Relaxed structures: Im-3m Fe(111) on P-31m InSiTe3(0001)

3 cells of Fe(111) on 1 of InSiTe3(0001), with [1-21] along [11-20]; the film is strained by +1.2% and +1.2% in the plane and −1.4% along its normal. The learned potential PET-MAD placed the film on the substrate, for up to three pairs of terminations. DFT then relaxed up to 6 Å on each side of the interface, with the rest of the substrate held and the rest of the film rigid, and the same atoms of each slab alone.

The interface (42 Fe, 8 In, 8 Si and 24 Te atoms), relaxed in r2SCAN+rVV10:
82
Lattice="7.0799 0 0 -3.54 6.1314 0 0 0 51.2" pbc="T T F"
Te 1.199 2.07 6.899
Te 4.736 4.049 6.896
Te 1.137 6.126 6.898
Si 3.537 6.126 7.637
In 3.541 2.046 8.788
In 0.002 4.087 8.788
Si 0 0 9.937
Te 2.398 0 10.677
Te -1.199 2.077 10.677
Te 2.341 4.055 10.677
Te 4.682 0 14.088
Te 1.199 2.077 14.088
Te -2.341 4.055 14.088
Si 0 0 14.83
In 3.54 2.044 15.985
In 0 4.088 15.985
Si 0 0 17.141
Te 2.398 0 17.883
Te -1.199 2.077 17.883
Te 2.341 4.055 17.883
Te 4.682 0 21.294
Te 1.199 2.077 21.294
Te -2.341 4.055 21.294
Si 0 0 22.036
In 3.54 2.044 23.191
In 0 4.088 23.191
Si 0 0 24.347
Te 2.398 0 25.089
Te -1.199 2.077 25.089
Te 2.341 4.055 25.089
Te 1.105 1.92 28.32
Te 4.641 4.207 28.312
Te 1.315 6.126 28.312
Si 3.533 6.126 29.692
In 3.537 2.04 29.839
In -0.008 4.087 29.839
Te 5.855 2.088 31.973
Te 2.319 4.023 31.97
Te -1.125 6.118 31.973
Si 7.075 0.002 33.336
Fe 1.224 2.131 33.735
Fe 4.763 3.998 33.733
Fe 1.072 6.13 33.734
Fe 5.909 2.014 34.572
Fe 2.37 4.115 34.57
Fe -1.219 6.129 34.572
Fe 3.532 2.041 35.293
Fe -0.007 4.084 35.293
Fe 3.533 6.13 35.527
Fe 1.181 2.056 36.164
Fe 4.72 4.071 36.164
Fe 1.157 6.128 36.164
Fe 5.887 2.049 36.991
Fe 2.348 4.077 36.991
Fe -1.179 6.129 36.991
Fe 3.533 2.042 37.817
Fe -0.007 4.086 37.818
Fe 3.532 6.129 37.851
Fe 1.174 2.044 38.63
Fe 4.715 4.084 38.63
Fe 1.17 6.13 38.63
Fe 5.893 2.043 39.444
Fe 2.353 4.087 39.444
Fe -1.187 6.131 39.444
Fe 3.533 2.043 40.257
Fe -0.007 4.087 40.257
Fe 3.533 6.131 40.257
Fe 1.173 2.043 41.07
Fe 4.713 4.087 41.07
Fe 1.173 6.131 41.07
Fe 5.893 2.043 41.883
Fe 2.353 4.087 41.883
Fe -1.187 6.131 41.883
Fe 3.533 2.043 42.696
Fe -0.007 4.087 42.696
Fe 3.533 6.131 42.696
Fe 1.173 2.043 43.509
Fe 4.713 4.087 43.509
Fe 1.173 6.131 43.509
Fe 5.893 2.043 44.322
Fe 2.353 4.087 44.322
Fe -1.187 6.131 44.322

The slab of P-31m InSiTe3(0001) alone (8 In, 8 Si and 24 Te atoms), relaxed in r2SCAN+rVV10:
40
Lattice="7.0799 0 0 -3.54 6.1314 0 0 0 38.4" pbc="T T F"
Te 1.199 2.07 6.558
Te 4.736 4.049 6.555
Te 1.137 6.126 6.557
Si 3.537 6.126 7.296
In 3.541 2.046 8.446
In 0.002 4.087 8.446
Si 0 0 9.595
Te 2.398 0 10.335
Te -1.199 2.077 10.335
Te 2.341 4.055 10.335
Te 4.682 0 13.746
Te 1.199 2.077 13.746
Te -2.341 4.055 13.746
Si 0 0 14.488
In 3.54 2.044 15.644
In 0 4.088 15.644
Si 0 0 16.799
Te 2.398 0 17.541
Te -1.199 2.077 17.541
Te 2.341 4.055 17.541
Te 4.682 0 20.952
Te 1.199 2.077 20.952
Te -2.341 4.055 20.952
Si 0 0 21.694
In 3.54 2.044 22.85
In 0 4.088 22.85
Si 0 0 24.006
Te 2.398 0 24.748
Te -1.199 2.077 24.748
Te 2.341 4.055 24.748
Te 1.203 2.078 28.097
Te -2.337 4.049 28.097
Te 1.141 6.129 28.097
Si -3.537 6.13 28.826
In 3.542 2.043 29.992
In 0.004 4.087 29.992
Si 0.002 0 31.135
Te 2.399 0 31.875
Te -1.195 2.076 31.874
Te 2.346 4.056 31.877

The strained slab of Im-3m Fe(111) alone (42 Fe atoms), relaxed in r2SCAN+rVV10:
42
Lattice="7.0799 0 0 -3.54 6.1314 0 0 0 24" pbc="T T F"
Fe 1.169 2.034 6.794
Fe 4.709 4.078 6.794
Fe 1.169 6.122 6.794
Fe 5.89 2.038 7.575
Fe 2.35 4.081 7.575
Fe -1.19 6.125 7.575
Fe 3.529 2.037 8.225
Fe -0.011 4.08 8.225
Fe 3.529 6.124 8.225
Fe 1.169 2.037 9.132
Fe 4.709 4.081 9.132
Fe 1.169 6.125 9.132
Fe 5.89 2.038 9.964
Fe 2.35 4.082 9.964
Fe -1.19 6.126 9.964
Fe 3.53 2.038 10.762
Fe -0.01 4.082 10.762
Fe 3.53 6.126 10.762
Fe 1.171 2.039 11.595
Fe 4.711 4.083 11.595
Fe 1.171 6.126 11.595
Fe 5.892 2.04 12.406
Fe 2.352 4.084 12.406
Fe -1.188 6.128 12.406
Fe 3.532 2.04 13.219
Fe -0.008 4.084 13.219
Fe 3.532 6.128 13.219
Fe 1.172 2.04 14.032
Fe 4.712 4.084 14.032
Fe 1.172 6.128 14.032
Fe 5.892 2.04 14.845
Fe 2.352 4.084 14.845
Fe -1.188 6.128 14.845
Fe 3.532 2.04 15.658
Fe -0.008 4.084 15.658
Fe 3.532 6.128 15.658
Fe 1.172 2.04 16.471
Fe 4.712 4.084 16.471
Fe 1.172 6.128 16.471
Fe 5.892 2.04 17.284
Fe 2.352 4.084 17.284
Fe -1.188 6.128 17.284
